Relaxed surfaces of CsBa2Bi2O7 (I4/mmm)

Miller indices refer to the conventional cell with roughly a = 4.4 Å, c = 21.9 Å. A slab's termination, or an adsorbate's site, needn't be the most stable one. Unless it was free, the lattice is the bulk crystal's, which may come from another functional.

A (001) slab (2 Ba, 2 Bi, 1 Cs and 7 O atoms), relaxed in PBEsol with the first 2 atoms held:
12
Lattice="4.3504 0 0 0 4.3504 0 0 0 25.1406" pbc="T T F"
Ba 0 0 12.261
O 2.175 2.175 12.492
Cs 0 0 8.085
O 2.175 2.175 8.398
Bi 2.175 2.175 10.392
O 2.175 0 10.614
O 0 2.175 10.614
O 0 0 14.825
Ba 2.175 2.175 15.087
O 2.175 0 16.824
O 0 2.175 16.824
Bi 0 0 16.903
